Relaxed structures from a DFT study of these cases:
- N on O's site with added H near the interface of amorphous Al2O3 on bixbyite In2O3(001)
- N on O's site near the interface of amorphous Al2O3 on bixbyite In2O3(001)

They can include metastable forms and reference structures, such as a clean host or a free molecule. Learned potentials proposed many of the starting structures, and made any amorphous part.

A periodic cell (Al44In48NO137, charge +1), relaxed in HSE06:
230
Lattice="10.1571 0 0 0 10.1571 0 0 0 26.5713" pbc="T T T"
O 6.455 4.006 0.173
O 1.965 4.501 0.287
O 3.878 9.495 0.364
In 2.682 7.794 0.959
In 7.88 2.699 1.117
In 0.089 4.955 1.092
In 7.618 7.767 1.147
In 0.215 9.853 1.082
In 5.299 0.585 1.247
In 2.715 2.788 1.254
In 5.358 5.444 1.272
O 9.312 1.254 2.105
O 1.191 6.439 2.146
O 6.316 9.103 2.128
O 4.192 4.055 2.244
O 4.005 6.804 2.332
O 1.711 9.179 2.419
O 8.738 4.144 2.48
O 6.795 6.359 2.526
O 9.073 8.679 2.476
O 3.662 1.346 2.556
O 6.495 1.742 2.628
O 1.367 3.635 2.69
In 7.817 0.135 3.325
In 2.643 5.255 3.316
In 0.47 7.766 3.648
In 9.967 2.687 3.686
In 5.51 7.782 3.663
In 4.906 2.688 3.764
In 2.651 0.168 3.995
In 7.78 5.236 4.056
O 1.331 1.708 4.842
O 6.424 3.697 4.824
O 9.09 6.821 4.804
O 3.991 8.739 4.762
O 8.729 1.286 4.868
O 3.639 4.147 4.909
O 1.712 6.367 4.884
O 6.773 9.206 4.854
O 6.301 6.453 5.229
O 1.234 9.123 5.206
O 4.077 1.35 5.283
O 9.184 4.046 5.259
In 0.129 0.503 6.215
In 2.66 2.72 6.22
In 7.753 2.709 6.219
In 5.192 4.921 6.224
In 0.131 5.604 6.218
In 2.646 7.794 6.209
In 7.73 7.793 6.202
In 5.203 9.977 6.202
O 6.313 1.375 7.177
O 1.238 4.065 7.205
O 4.067 6.456 7.188
O 9.157 9.132 7.177
O 1.681 1.299 7.592
O 9.083 1.735 7.632
O 6.761 4.136 7.551
O 8.7 6.378 7.552
O 6.377 8.767 7.62
O 3.607 9.221 7.556
O 3.989 3.687 7.667
O 1.303 6.841 7.651
In 7.723 0.18 8.383
In 2.648 5.264 8.411
In 0.457 2.713 8.744
In 5.533 2.721 8.745
In 4.821 7.812 8.737
In 9.912 7.799 8.757
In 2.632 0.184 9.109
In 7.715 5.268 9.073
O 9.066 3.674 9.85
O 6.362 6.84 9.833
O 6.753 1.303 9.927
O 3.977 1.762 9.922
O 3.591 6.405 9.942
O 1.281 8.778 9.932
O 8.679 9.231 9.924
O 1.666 4.144 9.967
O 6.303 4.084 10.294
O 9.13 6.45 10.319
O 4.025 9.178 10.332
O 1.207 1.381 10.374
In 5.169 0.56 11.28
In 2.635 2.747 11.308
In 7.715 2.733 11.252
In 0.083 4.887 11.254
In 5.178 5.624 11.259
In 2.644 7.831 11.297
In 7.672 7.806 11.257
In 0.056 10.012 11.3
O 4.072 4.08 12.224
O 6.235 9.159 12.202
O 1.206 6.413 12.25
O 9.111 1.384 12.382
O 6.361 1.83 12.636
O 8.684 4.144 12.592
O 6.716 6.386 12.6
O 9.044 8.774 12.618
O 3.964 6.864 12.663
O 3.568 1.397 12.789
O 1.309 3.672 12.772
O 1.55 9.191 12.782
In 7.614 0.143 13.391
In 2.648 5.342 13.426
In 0.347 7.655 13.728
In 4.862 2.805 13.829
In 9.897 2.776 13.854
In 5.496 7.75 13.907
In 7.777 5.303 14.112
In 2.554 0.238 14.172
O 8.871 6.955 14.737
O 3.715 4.36 14.873
N 4.018 9.024 14.864
O 6.996 8.985 14.854
O 0.882 1.28 15.073
O 6.573 3.61 15.061
O 1.746 6.754 15.099
O 5.568 1.28 15.243
O 8.468 1.296 15.195
O 9.256 4.168 15.278
O 6.097 6.191 15.308
Al 7.003 2.041 15.808
Al 8.068 8.064 15.852
Al 4.622 0.09 16.176
Al 9.769 0.556 16.165
O 3.662 8.528 16.221
O 3.183 1.168 16.255
Al 6.009 4.779 16.305
O 1.469 3.859 16.356
Al 3.098 4.561 16.486
Al 2.368 7.392 16.618
O 9.424 9.055 16.554
Al 10.029 4.79 16.71
Al 1.801 2.081 16.76
O 4.675 3.909 17.146
O 9.634 6.422 17.313
O 7.437 4.814 17.382
O 7.269 7.735 17.367
O 2.925 5.962 17.547
O 0.477 1.196 17.58
O 7.245 2.014 17.558
O 5.585 9.882 17.584
O 1.509 8.309 17.901
Al 9.899 8.061 18.242
O 9.711 3.878 18.3
Al 7.89 6.341 18.265
O 2.434 2.844 18.395
Al 7.945 3.425 18.409
Al 5.918 8.211 18.54
Al 4.184 3.111 18.638
Al 6.478 0.756 18.747
O 4.155 7.891 18.903
O 6.353 6.5 19.232
Al 0.72 0.711 19.3
Al 1.052 3.615 19.333
Al 2.62 8.677 19.282
O 4.962 1.709 19.392
Al 3.363 6.165 19.428
O 9.715 9.532 19.447
O 8.972 7.044 19.553
O 6.784 9.354 19.623
O 2.424 0.225 19.684
O 6.897 3.822 19.724
O 4.278 4.515 19.67
O 7.706 1.389 20.032
O 1.829 4.959 20.126
O 0.331 2.209 20.185
O 2.162 7.342 20.303
Al 6.037 5.312 20.523
Al 8.248 9.783 20.622
Al 3.964 0.975 20.807
Al 6.547 2.531 20.961
O 4.374 6.274 21.157
Al 8.608 6.801 21.281
O 3.143 2.465 21.495
Al 3.802 4.213 21.453
Al 9.323 2.254 21.601
Al 1.677 6.16 21.616
O 7.359 5.662 21.702
O 5.561 1.222 21.761
O 5.523 3.947 21.796
O 7.917 8.382 21.823
O 3.743 9.505 21.756
O 9.257 0.5 21.955
O 10.089 6.118 22.028
O 7.814 2.925 22.128
Al 4.022 7.709 22.167
O 0.187 3.394 22.515
O 2.52 4.672 22.584
Al 1.868 2.868 22.806
O 1.531 0.982 22.946
O 2.446 7.332 22.853
Al 6.981 4.257 23.081
Al 2.966 10.151 23.212
Al 0.044 0.072 23.393
Al 10.004 4.96 23.417
Al 6.959 8.323 23.353
Al 5.756 1.202 23.507
O 5.241 7.754 23.472
O 0.151 8.573 23.956
O 6.93 10.045 23.991
O 4.133 0.924 24.132
O 6.185 2.75 24.176
O 8.466 4.707 24.165
O 6.161 5.416 24.162
O 7.974 7.423 24.45
Al 1.793 7.697 24.537
O 1.693 3.18 24.587
O 0.917 5.87 24.561
O 2.527 9.348 24.659
O 9.52 1.072 24.753
Al 4.858 6.364 24.894
Al 2.355 4.885 25.2
Al 7.522 5.845 25.246
O 4.131 4.596 25.277
Al 7.96 0.376 25.379
Al 9.48 7.811 25.41
O 3.166 6.815 25.47
Al 0.497 2.274 25.562
Al 5.282 3.278 25.588
Al 3.24 0.484 25.758
O 6.047 6.728 26.293
O 0.907 8.09 26.332
O 8.648 9.181 26.323
O 4.227 2.018 26.44
O 1.604 1.186 26.524
O 6.966 1.18 26.523
O 8.815 6.368 26.543
O 9.604 3.229 26.556

A periodic cell (Al44In48NO137, net moment 1 μB), relaxed in HSE06:
230
Lattice="10.1571 0 0 0 10.1571 0 0 0 26.5713" pbc="T T T"
O 9.582 3.233 0.002
O 6.448 4.003 0.178
O 1.946 4.502 0.261
O 3.872 9.495 0.367
In 2.679 7.787 0.96
In 7.87 2.697 1.129
In 0.087 4.959 1.09
In 0.212 9.846 1.084
In 2.711 2.8 1.248
In 7.613 7.766 1.156
In 5.291 0.582 1.257
In 5.354 5.444 1.276
O 9.311 1.249 2.107
O 1.196 6.438 2.146
O 6.314 9.102 2.138
O 4.192 4.053 2.247
O 4.007 6.802 2.336
O 1.715 9.177 2.42
O 8.74 4.14 2.488
O 6.796 6.352 2.532
O 9.076 8.673 2.482
O 3.662 1.351 2.558
O 6.497 1.738 2.637
O 1.37 3.641 2.688
In 7.824 0.132 3.334
In 2.652 5.252 3.323
In 9.979 2.68 3.689
In 0.482 7.765 3.655
In 5.523 7.772 3.675
In 4.913 2.688 3.771
In 2.666 0.162 3.998
In 7.793 5.231 4.067
O 1.35 1.706 4.838
O 6.443 3.687 4.831
O 9.109 6.812 4.806
O 4.007 8.733 4.759
O 8.747 1.28 4.871
O 3.658 4.142 4.915
O 1.73 6.365 4.881
O 6.791 9.195 4.858
O 6.322 6.444 5.237
O 1.256 9.116 5.209
O 4.1 1.34 5.282
O 9.206 4.038 5.262
In 0.157 0.5 6.226
In 2.688 2.709 6.232
In 7.779 2.701 6.233
In 5.221 4.905 6.244
In 0.159 5.59 6.224
In 2.674 7.783 6.216
In 7.756 7.784 6.213
In 5.23 9.972 6.212
O 6.344 1.365 7.181
O 1.27 4.053 7.207
O 4.098 6.445 7.192
O 9.183 9.125 7.171
O 3.645 9.208 7.542
O 1.718 1.286 7.584
O 9.12 1.731 7.639
O 6.8 4.128 7.558
O 8.733 6.365 7.553
O 1.336 6.818 7.639
O 6.41 8.758 7.622
O 4.029 3.671 7.675
In 7.756 0.172 8.399
In 2.682 5.248 8.429
In 4.864 7.797 8.749
In 0.501 2.707 8.764
In 5.577 2.709 8.775
In 9.951 7.786 8.754
In 2.68 0.168 9.105
In 7.775 5.247 9.091
O 6.415 6.822 9.828
O 6.798 1.292 9.938
O 4.023 1.733 9.922
O 9.119 3.666 9.872
O 3.634 6.39 9.947
O 1.331 8.759 9.874
O 8.725 9.213 9.918
O 1.711 4.135 9.98
O 1.257 1.368 10.348
O 6.375 4.068 10.3
O 9.197 6.435 10.323
O 4.085 9.156 10.313
In 5.202 0.537 11.317
In 2.686 2.696 11.334
In 7.785 2.717 11.284
In 0.141 4.883 11.305
In 5.247 5.606 11.268
In 2.683 7.819 11.293
In 7.725 7.793 11.264
In 0.115 10.002 11.281
O 4.142 4.039 12.165
O 6.299 9.144 12.207
O 9.183 1.372 12.375
O 1.236 6.428 12.354
O 6.425 1.812 12.638
O 8.759 4.119 12.64
O 6.806 6.365 12.595
O 9.095 8.769 12.612
O 1.658 9.195 12.628
O 1.359 3.65 12.747
O 4.032 6.854 12.653
O 3.627 1.331 12.82
In 7.686 0.127 13.416
In 2.742 5.271 13.384
In 0.385 7.757 13.781
In 4.927 2.738 13.856
In 10.002 2.724 13.919
In 5.544 7.716 13.91
In 2.551 0.076 14.221
In 7.882 5.305 14.15
O 3.82 4.243 14.814
O 7.03 8.941 14.846
O 8.934 6.972 14.864
N 4.194 9.089 14.934
O 1.095 1.401 15.083
O 6.717 3.555 15.096
O 8.694 1.129 15.202
O 5.792 1.232 15.218
O 6.139 6.129 15.245
O 9.342 4.15 15.334
O 2.178 6.296 15.261
O 1.104 8.893 15.431
Al 7.256 1.985 15.795
Al 8.015 8.065 15.946
Al -0.001 0.167 16.095
Al 4.749 0.219 16.186
Al 6.034 4.732 16.259
Al 3.059 4.933 16.29
O 3.375 1.262 16.399
O 1.594 3.88 16.422
Al 0.041 4.765 16.727
Al 1.655 7.278 16.681
Al 1.907 2.114 16.761
O 9.147 9.059 16.924
O 4.629 4.116 17.131
O 0.097 6.494 17.198
O 7.463 4.877 17.401
O 7.07 7.612 17.361
O 0.629 1.081 17.537
O 7.305 2.057 17.567
O 5.585 9.909 17.628
O 2.839 6.118 17.656
O 1.46 8.493 18.028
O 9.755 3.94 18.329
Al 7.992 3.475 18.421
Al 7.596 6.326 18.404
Al 9.86 8.15 18.371
O 2.427 2.805 18.5
Al 4.155 3.203 18.56
Al 5.865 8.302 18.594
Al 6.52 0.822 18.75
O 4.146 8.001 18.979
Al 0.762 0.719 19.279
O 5.009 1.827 19.397
Al 1.081 3.607 19.379
Al 3.363 6.227 19.406
O 6.215 6.598 19.405
Al 2.601 8.718 19.355
O 8.903 6.963 19.456
O 6.833 9.409 19.619
O 9.746 9.548 19.616
O 6.934 3.912 19.733
O 4.284 4.569 19.664
O 2.459 0.269 19.77
O 7.718 1.453 20.064
O 0.293 2.2 20.178
O 1.879 4.889 20.278
O 2.12 7.334 20.315
Al 5.943 5.319 20.601
Al 8.248 9.838 20.675
Al 3.931 1.028 20.786
Al 6.483 2.58 20.931
O 4.291 6.274 21.218
Al 8.569 6.79 21.262
Al 3.685 4.253 21.422
O 3.097 2.489 21.522
Al 9.256 2.273 21.571
O 5.532 1.24 21.749
O 7.31 5.684 21.739
Al 1.67 6.177 21.653
O 5.447 3.959 21.797
O 7.907 8.377 21.812
O 3.741 9.511 21.788
O 9.181 0.544 22.03
O 10.058 6.13 22.008
O 7.755 2.956 22.122
Al 3.992 7.731 22.201
O 0.146 3.401 22.503
O 2.499 4.685 22.706
Al 1.825 2.87 22.821
O 2.409 7.362 22.876
O 1.5 0.986 22.96
Al 6.942 4.254 23.094
Al 2.945 0.013 23.218
Al 0.015 0.094 23.417
Al 9.969 4.968 23.406
Al 6.947 8.315 23.35
Al 5.735 1.208 23.493
O 5.229 7.749 23.491
O 0.124 8.591 23.972
O 6.906 10.041 23.991
O 4.118 0.934 24.141
O 6.165 2.749 24.183
O 8.441 4.704 24.171
O 6.134 5.407 24.185
O 7.958 7.415 24.451
O 1.647 3.164 24.6
O 0.868 5.888 24.566
Al 1.769 7.719 24.555
O 2.507 9.368 24.67
O 9.498 1.069 24.795
Al 4.836 6.366 24.906
Al 2.327 4.873 25.151
O 4.109 4.601 25.306
Al 7.504 5.84 25.254
Al 7.933 0.364 25.388
Al 9.463 7.8 25.411
O 3.147 6.83 25.47
Al 0.472 2.269 25.59
Al 5.266 3.285 25.593
Al 3.232 0.49 25.765
O 6.033 6.732 26.303
O 0.89 8.094 26.341
O 8.624 9.168 26.329
O 4.218 2.021 26.448
O 1.594 1.189 26.544
O 6.951 1.174 26.536
O 8.799 6.364 26.55

A periodic cell (Al44In48NO137, charge -1), relaxed in HSE06:
230
Lattice="10.1571 0 0 0 10.1571 0 0 0 26.5713" pbc="T T T"
O 9.579 3.165 0.009
O 6.503 3.954 0.21
O 1.948 4.492 0.184
O 3.862 9.429 0.352
In 2.651 7.731 0.927
In 0.101 4.921 1.036
In 7.599 7.716 1.147
In 0.207 9.803 1.094
In 7.878 2.654 1.161
In 2.715 2.798 1.197
In 5.309 5.393 1.204
In 5.267 0.536 1.264
O 9.306 1.208 2.127
O 1.178 6.399 2.136
O 6.304 9.064 2.133
O 4.182 4.019 2.245
O 3.985 6.763 2.297
O 1.706 9.129 2.425
O 3.643 1.323 2.546
O 8.756 4.12 2.489
O 6.759 6.305 2.51
O 9.059 8.631 2.48
O 6.481 1.694 2.65
O 1.371 3.608 2.653
In 7.814 0.098 3.341
In 2.637 5.223 3.31
In 9.976 2.669 3.687
In 0.472 7.731 3.651
In 5.498 7.734 3.654
In 4.896 2.662 3.765
In 2.646 0.141 3.99
In 7.775 5.21 4.049
O 3.991 8.706 4.748
O 1.336 1.694 4.838
O 6.424 3.67 4.827
O 9.088 6.794 4.806
O 8.732 1.266 4.875
O 3.64 4.126 4.912
O 1.716 6.344 4.877
O 6.769 9.171 4.854
O 6.302 6.426 5.227
O 1.236 9.104 5.208
O 4.077 1.322 5.279
O 9.189 4.026 5.262
In 0.137 0.491 6.23
In 2.669 2.701 6.235
In 7.758 2.692 6.235
In 5.201 4.896 6.242
In 0.134 5.582 6.232
In 2.653 7.773 6.219
In 7.734 7.771 6.213
In 5.211 9.957 6.207
O 6.319 1.36 7.181
O 1.252 4.05 7.208
O 4.078 6.438 7.202
O 9.157 9.12 7.173
O 3.621 9.206 7.537
O 1.695 1.288 7.585
O 9.099 1.728 7.643
O 6.778 4.128 7.56
O 8.707 6.363 7.558
O 1.309 6.817 7.643
O 6.386 8.751 7.618
O 4.006 3.668 7.675
In 7.728 0.171 8.41
In 2.664 5.254 8.444
In 0.471 2.716 8.772
In 5.554 2.72 8.786
In 4.841 7.803 8.761
In 9.919 7.792 8.772
In 2.656 0.179 9.109
In 7.734 5.265 9.108
O 6.388 6.845 9.847
O 6.77 1.312 9.936
O 3.991 1.755 9.943
O 9.086 3.681 9.874
O 1.304 8.777 9.867
O 8.691 9.22 9.929
O 1.681 4.147 9.977
O 3.614 6.404 9.971
O 6.334 4.091 10.308
O 9.156 6.451 10.332
O 4.065 9.179 10.301
O 1.233 1.386 10.35
In 5.174 0.563 11.33
In 7.747 2.74 11.299
In 0.102 4.906 11.307
In 5.232 5.642 11.324
In 7.676 7.812 11.32
In 2.668 7.851 11.302
In 0.092 10.021 11.297
In 2.653 2.717 11.353
O 4.103 4.07 12.191
O 6.245 9.179 12.226
O 1.215 6.46 12.326
O 9.143 1.397 12.37
O 6.376 1.85 12.644
O 8.712 4.149 12.649
O 6.764 6.385 12.624
O 9.08 8.799 12.616
O 1.677 9.235 12.614
O 1.309 3.687 12.729
O 4.004 6.911 12.708
O 3.592 1.347 12.857
In 7.637 0.135 13.417
In 2.691 5.307 13.384
In 0.393 7.782 13.788
In 4.878 2.764 13.903
In 9.941 2.78 13.924
In 5.357 7.769 14.147
In 7.823 5.339 14.17
In 2.554 0.115 14.27
O 3.689 4.251 14.832
O 8.926 7.006 14.804
O 6.982 8.93 14.846
O 1.077 1.571 15.108
O 6.647 3.528 15.113
O 5.709 1.175 15.197
O 8.641 1.167 15.174
O 2.094 6.414 15.234
O 9.316 4.21 15.348
O 6.057 6.076 15.258
O 1.04 9.1 15.303
N 3.847 8.869 15.383
Al 7.165 1.947 15.798
Al 8.07 8.104 15.916
Al 10.125 0.282 16.065
Al 4.652 0.182 16.216
Al 6.009 4.707 16.321
Al 3.033 5.04 16.299
Al 2.464 7.837 16.287
O 3.342 1.343 16.421
O 1.547 4.064 16.575
Al 1.872 2.23 16.772
Al 10.073 4.847 16.798
O 9.165 9.139 16.877
O 4.593 4.055 17.136
O 7.092 7.633 17.284
O 7.445 4.815 17.401
O 9.611 6.472 17.373
O 0.61 1.15 17.532
O 3.277 6.366 17.477
O 7.304 2.043 17.559
O 5.641 9.952 17.587
O 1.553 8.45 17.8
Al 9.916 8.126 18.237
Al 7.817 6.356 18.252
Al 7.978 3.45 18.44
O 9.736 3.942 18.422
Al 5.968 8.33 18.502
O 2.387 2.826 18.556
Al 4.125 3.194 18.582
Al 6.537 0.826 18.739
O 4.261 8.199 19.001
O 6.186 6.499 19.201
Al 2.605 8.715 19.201
Al 0.781 0.745 19.258
Al 3.84 6.412 19.259
O 4.995 1.807 19.396
Al 1.063 3.596 19.485
O 8.843 7.108 19.55
O 6.908 9.397 19.563
O 9.833 9.529 19.561
O 2.46 0.234 19.718
O 6.898 3.864 19.733
O 4.213 4.589 19.673
O 2.195 7.229 20.042
O 7.725 1.44 20.054
O 0.291 2.167 20.225
Al 5.98 5.295 20.541
O 1.816 4.723 20.624
Al 8.301 9.821 20.623
Al 3.938 0.989 20.76
Al 6.494 2.553 20.936
O 4.438 6.379 21.128
Al 8.511 6.843 21.266
Al 1.559 6.325 21.405
O 3.096 2.418 21.51
Al 3.648 4.213 21.468
Al 9.3 2.263 21.629
O 7.296 5.689 21.71
O 5.544 1.214 21.751
O 5.452 3.952 21.772
O 7.868 8.419 21.834
O 3.744 9.493 21.774
O 9.196 0.519 22.023
O 10.025 6.179 21.965
O 7.781 2.956 22.12
Al 4.033 7.726 22.175
O 0.212 3.386 22.565
O 2.388 7.295 22.71
Al 1.902 2.806 22.899
O 1.496 0.933 22.962
Al 6.927 4.259 23.058
O 2.823 4.445 23.054
Al 2.95 10.144 23.195
Al 0.015 0.046 23.408
Al 9.976 4.981 23.352
Al 6.926 8.335 23.36
Al 5.718 1.199 23.493
O 5.22 7.751 23.507
O 0.137 8.536 23.944
O 6.882 10.04 24.015
O 4.101 0.907 24.142
O 8.444 4.724 24.121
O 6.157 2.736 24.183
O 6.128 5.397 24.167
O 7.955 7.425 24.441
O 0.914 5.836 24.486
Al 1.774 7.621 24.454
O 2.528 9.277 24.615
O 1.685 3.008 24.677
O 9.487 1.01 24.79
Al 4.857 6.355 24.909
Al 2.422 4.761 25.018
Al 7.516 5.839 25.218
Al 7.92 0.338 25.401
O 3.158 6.778 25.353
Al 9.47 7.787 25.405
O 4.211 4.598 25.545
Al 0.461 2.184 25.61
Al 5.32 3.221 25.645
Al 3.214 0.417 25.749
O 6.065 6.726 26.292
O 0.892 8.052 26.325
O 8.625 9.141 26.335
O 6.938 1.148 26.549
O 4.224 1.955 26.451
O 8.813 6.336 26.518
O 1.578 1.09 26.561

A periodic cell (Al44In48NO137, charge +4, net moment 1 μB), relaxed in HSE06:
230
Lattice="10.1571 0 0 0 10.1571 0 0 0 26.5713" pbc="T T T"
O 6.697 4.123 0.084
O 2.118 4.537 0.152
O 3.885 9.354 0.339
In 0.206 4.943 1.014
In 2.621 7.76 1.028
In 0.213 9.828 1.091
In 7.964 2.726 1.179
In 2.774 2.794 1.183
In 5.335 5.423 1.193
In 7.644 7.734 1.186
In 5.249 0.501 1.311
O 9.321 1.246 2.09
O 1.217 6.422 2.135
O 6.339 9.087 2.135
O 4.268 4.001 2.197
O 4.007 6.761 2.318
O 1.708 9.162 2.432
O 8.831 4.163 2.485
O 6.777 6.316 2.503
O 9.095 8.665 2.476
O 3.668 1.322 2.555
O 6.523 1.722 2.581
O 1.424 3.631 2.603
In 7.844 0.131 3.336
In 2.689 5.229 3.309
In 10.032 2.702 3.675
In 5.53 7.741 3.662
In 0.492 7.75 3.663
In 4.946 2.669 3.752
In 2.675 0.16 4.003
In 7.816 5.227 4.035
O 1.373 1.721 4.835
O 6.467 3.68 4.807
O 9.12 6.811 4.798
O 4.026 8.725 4.752
O 6.805 9.192 4.847
O 8.779 1.285 4.851
O 3.683 4.136 4.887
O 1.748 6.354 4.872
O 6.343 6.44 5.223
O 1.272 9.119 5.21
O 4.117 1.341 5.277
O 9.233 4.04 5.25
In 0.171 0.506 6.202
In 2.709 2.715 6.214
In 7.802 2.704 6.196
In 5.239 4.909 6.206
In 0.174 5.592 6.206
In 2.691 7.785 6.196
In 7.771 7.785 6.189
In 5.247 9.971 6.187
O 6.36 1.369 7.168
O 1.29 4.065 7.205
O 4.115 6.445 7.189
O 9.206 9.13 7.171
O 6.81 4.128 7.538
O 8.759 6.379 7.544
O 1.728 1.296 7.596
O 9.13 1.738 7.624
O 6.429 8.764 7.615
O 3.654 9.214 7.558
O 4.037 3.68 7.661
O 1.364 6.841 7.652
In 7.777 0.178 8.353
In 2.701 5.262 8.395
In 0.506 2.712 8.723
In 5.588 2.713 8.715
In 4.874 7.809 8.707
In 9.979 7.806 8.727
In 7.779 5.254 9.037
In 2.687 0.187 9.098
O 6.418 6.832 9.811
O 6.819 1.295 9.92
O 4.036 1.769 9.945
O 9.129 3.675 9.855
O 8.745 9.243 9.917
O 1.723 4.15 9.968
O 3.647 6.405 9.963
O 1.333 8.786 9.972
O 6.365 4.067 10.284
O 9.198 6.452 10.299
O 4.082 9.18 10.338
O 1.264 1.385 10.39
In 5.25 0.552 11.23
In 7.781 2.732 11.226
In 0.151 4.901 11.226
In 5.24 5.611 11.192
In 7.756 7.8 11.181
In 2.68 2.76 11.287
In 2.707 7.837 11.286
In 0.102 10.02 11.282
O 4.104 4.135 12.21
O 1.268 6.435 12.238
O 6.312 9.138 12.174
O 9.17 1.383 12.397
O 6.817 6.329 12.548
O 6.411 1.827 12.622
O 8.768 4.147 12.604
O 9.089 8.771 12.624
O 4.02 6.942 12.732
O 1.388 3.673 12.806
O 3.61 1.43 12.853
O 1.627 9.197 12.909
In 7.668 0.146 13.366
In 2.687 5.368 13.439
In 4.93 2.893 13.742
In 0.354 7.64 13.716
In 5.674 7.676 13.743
In 9.946 2.795 13.842
In 7.875 5.296 14.115
In 2.456 0.413 14.176
O 8.869 6.99 14.807
O 6.873 9.013 14.839
O 3.841 4.456 14.89
O 6.608 3.673 15.026
O 1.716 6.674 15.056
O 8.437 1.243 15.19
O 0.828 1.307 15.151
O 5.576 1.392 15.213
N 3.996 8.992 15.177
O 9.26 4.096 15.349
O 6.212 6.271 15.321
Al 7.054 2.12 15.774
Al 7.921 8.059 15.844
O 3.663 8.126 15.969
Al 4.672 0.372 16.23
Al 9.709 0.545 16.22
O 3.12 1.16 16.255
O 1.533 3.844 16.346
Al 6.01 4.817 16.263
Al 3.146 4.604 16.476
O 9.264 9.054 16.625
Al 10.083 4.69 16.764
Al 1.666 7.009 16.787
Al 1.754 2.106 16.851
O 4.695 3.954 17.183
O 0.047 6.404 17.256
O 7.468 4.867 17.387
O 7.206 7.723 17.411
O 7.226 2.08 17.531
O 0.413 1.207 17.632
O 2.895 5.968 17.589
O 5.558 9.947 17.561
O 1.412 8.469 17.788
Al 9.789 8.124 18.249
O 9.73 3.901 18.386
Al 7.556 6.317 18.39
O 2.393 2.881 18.469
Al 7.943 3.439 18.47
Al 5.852 8.338 18.536
Al 6.449 0.848 18.748
Al 4.15 3.198 18.689
O 4.105 8.07 18.832
O 6.05 6.54 19.232
Al 2.517 8.731 19.162
Al 0.64 0.724 19.362
O 4.907 1.748 19.36
Al 3.593 6.35 19.369
O 8.834 6.961 19.443
Al 1.051 3.604 19.511
O 9.647 9.518 19.503
O 6.746 9.43 19.608
O 2.345 0.238 19.675
O 6.814 3.921 19.7
O 4.182 4.599 19.714
O 7.659 1.484 19.979
O 2.059 7.261 20.03
O 0.261 2.201 20.264
O 1.811 4.767 20.595
Al 5.876 5.334 20.6
Al 8.18 9.869 20.651
Al 3.914 0.988 20.8
Al 6.5 2.601 20.954
O 4.329 6.408 21.136
Al 8.481 6.821 21.247
Al 1.489 6.341 21.446
O 3.054 2.426 21.482
Al 3.612 4.2 21.517
O 5.542 1.236 21.717
Al 9.319 2.312 21.72
O 7.197 5.759 21.719
O 3.693 9.517 21.737
O 5.414 3.962 21.787
O 7.879 8.421 21.782
O 9.152 0.551 21.998
O 9.957 6.149 21.962
O 7.79 3.04 22.073
Al 3.969 7.761 22.193
O 0.214 3.415 22.626
O 2.32 7.335 22.695
O 1.46 0.925 22.949
Al 1.892 2.795 22.944
Al 6.842 4.242 23.118
O 2.806 4.444 23.06
Al 2.904 10.131 23.204
Al 6.99 8.349 23.349
Al 10.126 0.047 23.41
Al 9.891 4.991 23.409
Al 5.703 1.17 23.466
O 5.244 7.84 23.451
O 0.075 8.544 23.947
O 6.909 10.051 23.989
O 4.09 0.885 24.117
O 6.193 2.709 24.117
O 8.329 4.724 24.134
O 5.93 5.346 24.263
O 0.88 5.819 24.481
O 7.885 7.354 24.458
Al 1.733 7.588 24.49
O 2.554 9.218 24.607
O 1.738 2.991 24.699
O 9.482 1.058 24.769
Al 4.941 6.679 24.853
Al 2.476 4.781 24.951
O 3.212 6.617 25.177
Al 7.909 0.419 25.391
Al 7.433 5.722 25.373
Al 9.409 7.784 25.409
Al 0.502 2.175 25.613
O 4.303 4.306 25.566
Al 3.229 0.367 25.759
Al 5.592 2.96 25.754
O 6.026 6.806 26.306
O 0.912 7.994 26.279
O 8.596 9.203 26.324
O 6.869 1.397 26.398
O 1.602 1.054 26.543
O 4.275 1.863 26.48
O 8.801 6.351 26.543
O 9.666 3.215 26.567
